Relaxed structures from a DFT study of interstitial Cu at the antiphase boundary on (110) in SiC (F-43m)

They can include metastable forms and reference structures, such as a clean host or a free molecule. Learned potentials proposed many of the starting structures, and made any amorphous part.

A guest at one site (C176CuSi176, charge +1), relaxed in r2SCAN:
353
Lattice="6.1609 -8.7129 0 6.1609 8.7129 0 0 0 34.0665" pbc="T T T"
Si 7.702 -6.456 0.67
Si 4.59 -6.356 0.67
C 6.098 -5.291 0.679
Cu 7.702 -4.154 0.671
Si 1.541 -1.977 0.67
Si 4.616 -1.974 0.67
Si 10.787 -1.974 0.67
Si 7.702 -1.856 0.67
C 3.081 -0.885 0.677
C 6.142 -0.862 0.677
C 9.261 -0.862 0.677
Si 4.652 2.357 0.67
Si 7.702 2.375 0.67
C 3.144 3.422 0.679
C 6.169 3.469 0.677
C 9.234 3.469 0.677
C 6.161 7.828 0.677
Si 6.152 -8.521 2.236
Si 3.067 -4.156 2.228
C 4.597 -3.049 2.216
Si 3.09 0.192 2.236
Si 6.16 0.211 2.242
Si 9.244 0.211 2.242
C 1.541 1.269 2.23
C 4.623 1.29 2.216
C 7.702 1.292 2.211
C 10.78 1.29 2.216
Si 6.175 4.557 2.228
C 4.645 5.664 2.216
C 7.702 5.653 2.208
Si 6.079 -4.152 2.317
Si 9.324 -4.152 2.317
C 7.702 -3.016 2.275
Si 4.611 -6.341 3.759
Si 7.702 -6.336 3.758
C 6.156 -5.256 3.81
Si 1.541 -1.976 3.752
Si 4.616 -1.966 3.763
Si 7.702 -1.953 3.787
Si 10.787 -1.965 3.763
C 3.079 -0.887 3.788
C 6.158 -0.882 3.791
C 9.245 -0.882 3.791
Si 4.631 2.372 3.759
Si 7.702 2.381 3.751
C 3.087 3.457 3.81
C 6.162 3.469 3.78
C 9.241 3.469 3.78
C 6.163 7.826 3.788
Si 6.162 -8.503 5.346
Si 3.08 -4.147 5.341
C 4.622 -3.066 5.263
C 7.702 -3.065 5.275
Si 3.08 0.21 5.346
Si 6.161 0.213 5.35
Si 9.242 0.213 5.35
C 1.541 1.292 5.265
C 4.622 1.289 5.267
C 7.702 1.292 5.262
C 10.781 1.289 5.267
Si 6.162 4.565 5.341
C 4.621 5.647 5.263
C 7.702 5.647 5.259
Si 6.161 -4.145 5.363
Si 9.242 -4.144 5.363
Si 4.62 -6.34 6.796
Si 7.702 -6.34 6.797
Si 1.541 -1.985 6.791
Si 4.621 -1.983 6.795
Si 7.702 -1.982 6.804
Si 10.782 -1.983 6.795
Si 4.622 2.373 6.796
Si 7.702 2.374 6.792
C 6.161 -5.246 6.925
C 3.08 -0.89 6.917
C 6.161 -0.889 6.92
C 9.242 -0.889 6.92
C 3.081 3.467 6.925
C 6.161 3.468 6.916
C 9.242 3.468 6.916
C 6.162 7.823 6.917
C 6.161 -4.558 8.407
C 3.081 -0.202 8.402
C 6.161 -0.201 8.404
C 9.242 -0.201 8.404
C 3.081 4.155 8.407
C 6.161 4.155 8.401
C 9.242 4.155 8.401
C 6.161 8.511 8.402
Si 4.621 -3.466 8.54
Si 7.702 -3.466 8.545
Si 1.541 0.889 8.539
Si 4.621 0.89 8.539
Si 7.702 0.892 8.538
Si 10.782 0.891 8.539
Si 4.621 5.247 8.54
Si 7.702 5.247 8.537
Si 6.161 -5.659 9.989
Si 3.081 -1.302 9.986
Si 6.161 -1.301 9.988
Si 9.242 -1.301 9.988
Si 3.081 3.054 9.989
Si 6.161 3.055 9.986
Si 9.242 3.055 9.986
Si 6.161 7.411 9.986
C 4.621 -2.383 10.056
C 7.702 -2.382 10.059
C 1.541 1.973 10.056
C 4.621 1.973 10.056
C 7.702 1.974 10.056
C 10.782 1.974 10.057
C 4.621 6.33 10.056
C 7.702 6.33 10.055
C 6.161 -4.561 11.533
C 3.081 -0.205 11.532
C 6.161 -0.204 11.533
C 9.242 -0.204 11.533
C 3.081 4.152 11.533
C 6.161 4.152 11.531
C 9.242 4.152 11.531
C 6.161 8.508 11.532
Si 4.621 -3.475 11.572
Si 7.702 -3.475 11.574
Si 1.541 0.881 11.572
Si 4.621 0.881 11.572
Si 7.702 0.882 11.572
Si 10.782 0.881 11.572
Si 4.621 5.238 11.572
Si 7.702 5.238 11.571
Si 6.161 -5.655 13.087
C 4.621 -2.385 13.1
C 7.702 -2.385 13.101
Si 3.081 -1.298 13.086
Si 6.161 -1.298 13.087
Si 9.242 -1.298 13.087
C 1.541 1.971 13.1
C 4.621 1.971 13.1
C 7.702 1.971 13.099
C 10.782 1.971 13.1
Si 3.081 3.058 13.087
Si 6.161 3.058 13.086
Si 9.242 3.058 13.086
C 4.621 6.328 13.1
C 7.702 6.327 13.099
Si 6.161 7.414 13.086
C 6.161 -4.563 14.626
Si 4.621 -3.474 14.634
Si 7.702 -3.474 14.635
C 3.081 -0.206 14.625
C 6.161 -0.206 14.626
C 9.242 -0.206 14.626
Si 1.541 0.882 14.634
Si 4.621 0.882 14.634
Si 7.702 0.883 14.634
Si 10.782 0.882 14.634
C 3.081 4.15 14.626
C 6.161 4.15 14.625
C 9.242 4.15 14.625
Si 4.621 5.239 14.634
Si 7.702 5.239 14.634
C 6.161 8.506 14.625
Si 6.161 -5.654 16.169
C 4.621 -2.385 16.168
C 7.702 -2.385 16.168
Si 3.081 -1.297 16.169
Si 6.161 -1.297 16.169
Si 9.242 -1.297 16.169
C 1.541 1.971 16.168
C 4.621 1.971 16.168
C 7.702 1.971 16.168
C 10.782 1.971 16.168
Si 3.081 3.059 16.169
Si 6.161 3.059 16.169
Si 9.242 3.059 16.169
C 4.621 6.328 16.168
C 7.702 6.328 16.168
Si 6.161 7.416 16.169
C 6.161 -4.563 17.71
Si 4.621 -3.474 17.704
Si 7.702 -3.474 17.704
C 3.081 -0.206 17.71
C 6.161 -0.206 17.71
C 9.242 -0.206 17.71
Si 1.541 0.882 17.704
Si 4.621 0.882 17.704
Si 7.702 0.882 17.704
Si 10.782 0.882 17.704
C 3.081 4.15 17.71
C 6.161 4.15 17.71
C 9.242 4.15 17.71
Si 4.621 5.239 17.704
Si 7.702 5.239 17.704
C 6.161 8.506 17.71
C 4.621 -2.385 19.236
C 7.702 -2.385 19.236
C 1.541 1.971 19.236
C 4.621 1.971 19.236
C 7.702 1.971 19.236
C 10.782 1.971 19.236
C 4.621 6.328 19.236
C 7.702 6.328 19.236
Si 6.161 -5.655 19.251
Si 3.081 -1.298 19.252
Si 6.161 -1.298 19.252
Si 9.242 -1.298 19.252
Si 3.081 3.058 19.251
Si 6.161 3.058 19.252
Si 9.242 3.058 19.252
Si 6.161 7.415 19.252
C 6.161 -4.561 20.803
Si 4.621 -3.475 20.766
Si 7.702 -3.475 20.765
C 3.081 -0.205 20.804
C 6.161 -0.204 20.803
C 9.242 -0.204 20.803
Si 1.541 0.881 20.766
Si 4.621 0.882 20.766
Si 7.702 0.882 20.766
Si 10.782 0.882 20.766
C 3.081 4.152 20.803
C 6.161 4.152 20.804
C 9.242 4.152 20.804
Si 4.621 5.238 20.766
Si 7.702 5.238 20.766
C 6.161 8.508 20.804
C 4.621 -2.383 22.28
C 7.702 -2.382 22.278
C 1.541 1.974 22.279
C 4.621 1.974 22.279
C 7.702 1.974 22.28
C 10.782 1.974 22.279
C 4.621 6.33 22.28
C 7.702 6.33 22.28
Si 6.161 -5.658 22.35
Si 3.081 -1.302 22.351
Si 6.161 -1.302 22.35
Si 9.242 -1.302 22.35
Si 3.081 3.055 22.35
Si 6.161 3.055 22.351
Si 9.242 3.055 22.351
Si 6.161 7.411 22.351
Si 4.621 -3.465 23.798
Si 7.701 -3.465 23.796
Si 1.541 0.891 23.798
Si 4.621 0.891 23.798
Si 7.701 0.891 23.799
Si 10.782 0.891 23.798
Si 4.621 5.247 23.798
Si 7.701 5.247 23.799
C 6.161 -4.558 23.931
C 3.081 -0.201 23.933
C 6.161 -0.201 23.932
C 9.242 -0.201 23.932
C 3.081 4.155 23.931
C 6.161 4.155 23.933
C 9.242 4.155 23.933
C 6.161 8.512 23.933
C 6.161 -5.246 25.415
C 3.081 -0.889 25.418
C 6.161 -0.888 25.416
C 9.242 -0.888 25.416
C 3.081 3.467 25.415
C 6.161 3.468 25.418
C 9.242 3.468 25.418
C 6.161 7.824 25.418
Si 4.621 -6.339 25.542
Si 7.701 -6.34 25.542
Si 1.541 -1.983 25.544
Si 4.621 -1.983 25.542
Si 7.701 -1.982 25.539
Si 10.782 -1.983 25.542
Si 4.621 2.374 25.542
Si 7.701 2.374 25.543
Si 6.161 -8.503 26.99
Si 3.081 -4.146 26.992
Si 6.161 -4.145 26.985
Si 9.242 -4.145 26.985
Si 3.081 0.21 26.99
Si 6.161 0.212 26.989
Si 9.242 0.212 26.989
Si 6.161 4.567 26.992
C 4.621 -3.065 27.07
C 7.701 -3.065 27.065
C 1.541 1.29 27.07
C 4.621 1.291 27.07
C 7.701 1.292 27.072
C 10.782 1.291 27.07
C 4.621 5.648 27.07
C 7.701 5.648 27.073
C 6.161 -5.243 28.54
C 3.08 -0.886 28.548
C 6.161 -0.886 28.545
C 9.242 -0.886 28.545
C 3.081 3.469 28.54
C 6.161 3.471 28.55
C 9.242 3.471 28.55
C 6.162 7.826 28.548
Si 4.62 -6.329 28.575
Si 7.701 -6.329 28.574
Si 1.541 -1.974 28.58
Si 4.621 -1.972 28.576
Si 7.701 -1.971 28.567
Si 10.782 -1.972 28.576
Si 4.622 2.384 28.575
Si 7.701 2.385 28.578
Si 6.162 -8.506 30.092
Si 3.08 -4.151 30.096
Si 6.161 -4.148 30.075
Si 9.242 -4.148 30.075
C 4.621 -3.063 30.116
C 7.701 -3.062 30.105
Si 3.08 0.206 30.092
Si 6.161 0.209 30.087
Si 9.242 0.209 30.087
C 1.541 1.295 30.115
C 4.622 1.292 30.112
C 7.701 1.295 30.117
C 10.781 1.292 30.112
Si 6.162 4.562 30.096
C 4.621 5.65 30.116
C 7.701 5.65 30.12
Si 4.611 -6.342 31.641
Si 7.701 -6.338 31.642
C 6.156 -5.254 31.619
Si 1.541 -1.977 31.648
Si 4.616 -1.966 31.636
Si 7.701 -1.954 31.614
Si 10.787 -1.966 31.636
C 3.079 -0.885 31.641
C 6.158 -0.88 31.638
C 9.245 -0.88 31.638
Si 4.631 2.371 31.641
Si 7.701 2.38 31.648
C 3.087 3.458 31.619
C 6.162 3.471 31.649
C 9.241 3.471 31.649
C 6.163 7.828 31.641
Si 6.078 -4.152 33.105
Si 9.325 -4.152 33.105
C 7.702 -3.015 33.13
Si 6.152 -8.522 33.185
Si 3.066 -4.157 33.193
C 4.596 -3.049 33.188
Si 3.09 0.191 33.185
Si 6.159 0.21 33.179
Si 9.244 0.21 33.179
C 1.541 1.269 33.175
C 4.623 1.29 33.189
C 7.702 1.292 33.194
C 10.78 1.29 33.189
Si 6.176 4.556 33.193
C 4.646 5.664 33.188
C 7.702 5.653 33.196

A guest at one site (C176CuSi176, charge +1), relaxed in r2SCAN:
353
Lattice="6.1609 -8.7129 0 6.1609 8.7129 0 0 0 34.0665" pbc="T T T"
Si 4.62 -6.327 0.668
Si 7.7 -6.327 0.667
C 6.16 -5.238 0.677
Si 1.539 -1.971 0.668
Si 4.62 -1.97 0.668
Si 7.7 -1.97 0.668
Si 10.781 -1.97 0.668
C 3.08 -0.882 0.677
C 6.16 -0.882 0.677
C 9.241 -0.882 0.677
Si 4.62 2.386 0.668
Si 7.7 2.386 0.668
C 3.08 3.475 0.677
C 6.16 3.475 0.677
C 9.241 3.475 0.677
C 6.16 7.831 0.677
Si 6.16 -8.503 2.216
Si 3.08 -4.146 2.216
Si 6.16 -4.146 2.215
Si 9.24 -4.146 2.215
C 4.62 -3.059 2.203
C 7.7 -3.059 2.203
Si 3.08 0.21 2.216
Si 6.16 0.21 2.216
Si 9.241 0.21 2.216
C 1.539 1.297 2.202
C 4.62 1.297 2.203
C 7.7 1.297 2.203
C 10.781 1.297 2.203
Si 6.16 4.567 2.216
C 4.62 5.654 2.203
C 7.7 5.653 2.203
Si 4.62 -6.326 3.73
Si 7.7 -6.326 3.728
Si 1.539 -1.97 3.731
Si 4.62 -1.97 3.73
Si 7.7 -1.969 3.73
Si 10.781 -1.97 3.73
Si 4.62 2.387 3.73
Si 7.7 2.387 3.731
C 6.16 -5.24 3.769
C 3.079 -0.884 3.77
C 6.16 -0.883 3.771
C 9.24 -0.883 3.771
C 3.079 3.473 3.769
C 6.16 3.473 3.771
C 9.24 3.473 3.771
C 6.16 7.829 3.77
C 4.62 -3.062 5.246
C 7.7 -3.061 5.246
C 1.539 1.294 5.243
C 4.62 1.294 5.246
C 7.7 1.295 5.248
C 10.78 1.294 5.246
C 4.62 5.651 5.246
C 7.7 5.651 5.247
Si 6.16 -8.5 5.314
Si 3.079 -4.143 5.317
Si 6.16 -4.142 5.313
Si 9.24 -4.142 5.313
Si 3.079 0.213 5.314
Si 6.16 0.214 5.316
Si 9.24 0.214 5.316
Si 6.16 4.57 5.317
Si 4.619 -6.335 6.763
Si 7.7 -6.335 6.758
Si 1.539 -1.98 6.764
Si 4.619 -1.979 6.763
Si 7.7 -1.978 6.763
Si 10.78 -1.979 6.763
Si 4.62 2.378 6.763
Si 7.7 2.378 6.766
C 6.16 -5.243 6.895
C 3.079 -0.887 6.898
C 6.16 -0.886 6.901
C 9.24 -0.886 6.901
C 3.079 3.469 6.895
C 6.16 3.469 6.901
C 9.24 3.469 6.901
C 6.16 7.825 6.898
C 6.159 -4.555 8.377
C 3.079 -0.199 8.382
C 6.16 -0.199 8.386
C 9.239 -0.199 8.386
C 3.079 4.158 8.377
C 6.16 4.157 8.387
C 9.24 4.157 8.387
C 6.16 8.513 8.382
Si 4.618 -3.461 8.507
Si 7.7 -3.461 8.506
Si 1.539 0.893 8.498
Si 4.62 0.895 8.508
Si 7.7 0.897 8.512
Si 10.78 0.895 8.508
Si 4.62 5.252 8.507
Si 7.7 5.251 8.51
Si 6.159 -5.657 9.94
Si 3.08 3.056 9.94
C 4.619 -2.378 10.035
C 7.7 -2.38 10.037
Si 3.079 -1.301 9.953
Si 6.16 -1.298 9.957
Si 9.239 -1.298 9.957
C 1.539 1.977 10.027
C 4.619 1.977 10.039
C 7.7 1.977 10.043
C 10.781 1.977 10.039
Si 6.161 3.059 9.961
Si 9.239 3.059 9.961
C 4.62 6.335 10.035
C 7.7 6.332 10.04
Si 6.159 7.412 9.953
C 6.154 -4.546 11.492
Si 4.609 -3.461 11.544
Si 7.7 -3.465 11.544
C 3.082 -0.207 11.512
C 6.161 -0.202 11.515
C 9.238 -0.202 11.515
Si 1.539 0.864 11.515
Si 4.624 0.877 11.539
Si 10.775 0.877 11.539
C 3.085 4.167 11.492
C 6.16 4.155 11.522
C 9.239 4.155 11.522
Si 4.629 5.252 11.544
C 6.156 8.506 11.512
Si 7.7 0.887 11.551
Si 7.7 5.244 11.551
Si 6.077 -5.65 12.986
C 1.539 1.928 13.028
Si 3.161 3.063 12.986
C 4.617 -2.379 13.087
C 7.7 -2.358 13.073
Si 3.081 -1.3 13.06
Si 6.15 -1.281 13.066
Si 9.249 -1.28 13.066
C 4.643 1.96 13.087
C 7.7 1.971 13.095
C 10.756 1.96 13.087
Si 6.174 3.067 13.075
Si 9.226 3.067 13.075
C 4.621 6.334 13.087
C 7.7 6.332 13.092
Si 6.158 7.413 13.06
Cu 7.7 -5.647 14.632
C 6.096 -4.511 14.624
Si 4.588 -3.446 14.632
Si 7.7 -3.346 14.632
C 3.098 -0.226 14.625
C 6.159 -0.204 14.625
C 9.24 -0.204 14.625
Si 1.539 0.767 14.632
Si 4.624 0.885 14.632
Si 7.7 0.889 14.632
Si 10.775 0.885 14.632
C 3.142 4.202 14.624
C 6.167 4.155 14.626
C 9.232 4.155 14.626
Si 7.7 5.249 14.632
Si 4.65 5.267 14.632
C 6.14 8.487 14.625
C 4.617 -2.379 16.181
C 7.7 -2.358 16.194
Si 3.081 -1.298 16.191
Si 6.15 -1.279 16.184
Si 9.249 -1.279 16.184
C 1.539 1.927 16.239
C 4.644 1.96 16.181
C 7.7 1.971 16.173
C 10.755 1.96 16.181
Si 6.174 3.068 16.176
Si 9.225 3.068 16.177
C 4.621 6.334 16.18
C 7.7 6.332 16.176
Si 6.158 7.414 16.191
Si 6.076 -5.649 16.264
Si 3.163 3.064 16.264
C 6.154 -4.547 17.75
Si 4.609 -3.459 17.728
Si 7.7 -3.464 17.727
C 3.082 -0.208 17.731
C 6.161 -0.203 17.728
C 9.239 -0.203 17.728
Si 4.625 0.878 17.733
Si 7.7 0.889 17.721
Si 10.775 0.878 17.733
C 3.085 4.166 17.75
C 6.16 4.154 17.72
C 9.239 4.154 17.721
Si 7.7 5.245 17.721
Si 4.629 5.254 17.728
C 6.156 8.504 17.731
Si 1.539 0.866 17.756
C 7.7 1.975 19.249
Si 6.159 -5.653 19.295
C 4.619 -2.381 19.257
C 7.7 -2.383 19.254
Si 3.08 -1.297 19.282
Si 6.16 -1.295 19.278
Si 9.24 -1.295 19.278
C 1.539 1.973 19.264
C 4.619 1.975 19.253
C 10.781 1.975 19.253
Si 3.08 3.06 19.294
Si 6.161 3.063 19.274
Si 9.239 3.063 19.274
C 4.62 6.332 19.257
C 7.7 6.329 19.252
Si 6.159 7.415 19.282
C 6.16 -4.558 20.829
Si 4.619 -3.472 20.794
Si 7.7 -3.472 20.796
C 3.079 -0.202 20.824
C 6.16 -0.202 20.821
C 9.24 -0.202 20.821
Si 1.539 0.883 20.802
Si 4.62 0.884 20.794
Si 7.7 0.885 20.79
Si 10.78 0.884 20.794
C 3.079 4.155 20.829
C 6.16 4.154 20.82
C 9.24 4.154 20.82
Si 4.62 5.241 20.794
Si 7.7 5.24 20.791
C 6.16 8.511 20.824
C 4.62 -2.38 22.299
C 7.7 -2.379 22.299
C 1.539 1.977 22.304
C 4.62 1.976 22.299
C 7.7 1.977 22.296
C 10.781 1.976 22.299
C 4.619 6.333 22.299
C 7.7 6.332 22.297
Si 6.16 -5.656 22.385
Si 3.079 -1.3 22.38
Si 6.16 -1.298 22.379
Si 9.24 -1.299 22.379
Si 3.08 3.057 22.384
Si 6.16 3.057 22.378
Si 9.24 3.057 22.378
Si 6.16 7.413 22.38
Si 4.619 -3.462 23.827
Si 7.7 -3.462 23.828
Si 1.539 0.893 23.83
Si 4.62 0.894 23.827
Si 7.7 0.895 23.825
Si 10.781 0.894 23.827
Si 4.62 5.251 23.827
Si 7.7 5.251 23.826
C 6.16 -4.555 23.954
C 3.08 -0.2 23.953
C 6.16 -0.199 23.952
C 9.24 -0.199 23.952
C 3.08 4.157 23.954
C 6.16 4.157 23.951
C 9.24 4.157 23.951
C 6.16 8.513 23.953
C 6.16 -5.243 25.438
C 3.08 -0.887 25.437
C 6.16 -0.887 25.436
C 9.241 -0.887 25.436
C 3.08 3.469 25.438
C 6.16 3.469 25.436
C 9.241 3.469 25.436
C 6.16 7.826 25.437
Si 4.62 -6.336 25.571
Si 7.7 -6.336 25.573
Si 1.539 -1.98 25.571
Si 4.62 -1.979 25.571
Si 7.7 -1.979 25.571
Si 10.781 -1.979 25.571
Si 4.62 2.377 25.571
Si 7.7 2.377 25.57
Si 6.16 -8.5 27.019
Si 3.08 -4.143 27.018
Si 6.16 -4.143 27.019
Si 9.241 -4.143 27.019
Si 3.08 0.213 27.019
Si 6.16 0.214 27.018
Si 9.241 0.214 27.018
Si 6.16 4.57 27.018
C 4.62 -3.062 27.09
C 7.7 -3.062 27.09
C 1.539 1.294 27.091
C 4.62 1.294 27.09
C 7.7 1.294 27.089
C 10.781 1.294 27.09
C 4.62 5.651 27.09
C 7.7 5.651 27.089
Si 4.62 -6.326 28.603
Si 7.7 -6.326 28.604
C 6.16 -5.24 28.566
Si 1.54 -1.97 28.603
Si 4.62 -1.97 28.603
Si 7.7 -1.97 28.603
Si 10.781 -1.97 28.603
C 3.08 -0.884 28.566
C 6.16 -0.884 28.565
C 9.241 -0.884 28.565
Si 4.62 2.387 28.603
Si 7.7 2.387 28.603
C 3.08 3.473 28.566
C 6.16 3.473 28.565
C 9.241 3.473 28.565
C 6.16 7.829 28.566
Si 6.16 -8.503 30.118
Si 3.08 -4.146 30.117
Si 6.16 -4.146 30.118
Si 9.241 -4.146 30.118
C 4.62 -3.059 30.133
C 7.7 -3.059 30.133
Si 3.08 0.21 30.118
Si 6.16 0.21 30.117
Si 9.241 0.21 30.117
C 1.54 1.297 30.133
C 4.62 1.297 30.133
C 7.7 1.297 30.133
C 10.781 1.297 30.133
Si 6.16 4.566 30.117
C 4.62 5.653 30.133
C 7.7 5.653 30.133
Si 4.62 -6.327 31.665
Si 7.7 -6.327 31.666
C 6.16 -5.238 31.659
Si 1.54 -1.971 31.665
Si 4.62 -1.971 31.666
Si 7.7 -1.97 31.665
Si 10.781 -1.971 31.666
C 3.08 -0.882 31.659
C 6.16 -0.882 31.659
C 9.241 -0.882 31.659
Si 4.62 2.386 31.666
Si 7.7 2.386 31.665
C 3.08 3.475 31.659
C 6.16 3.475 31.659
C 9.241 3.475 31.659
C 6.16 7.831 31.659
Si 6.16 -8.504 33.2
Si 3.08 -4.147 33.2
Si 6.16 -4.147 33.2
Si 9.241 -4.147 33.2
C 4.62 -3.059 33.201
C 7.7 -3.059 33.201
Si 3.08 0.209 33.2
Si 6.16 0.209 33.2
Si 9.241 0.209 33.2
C 1.539 1.297 33.201
C 4.62 1.297 33.201
C 7.7 1.297 33.201
C 10.781 1.297 33.201
Si 6.16 4.565 33.2
C 4.62 5.653 33.201
C 7.7 5.653 33.201
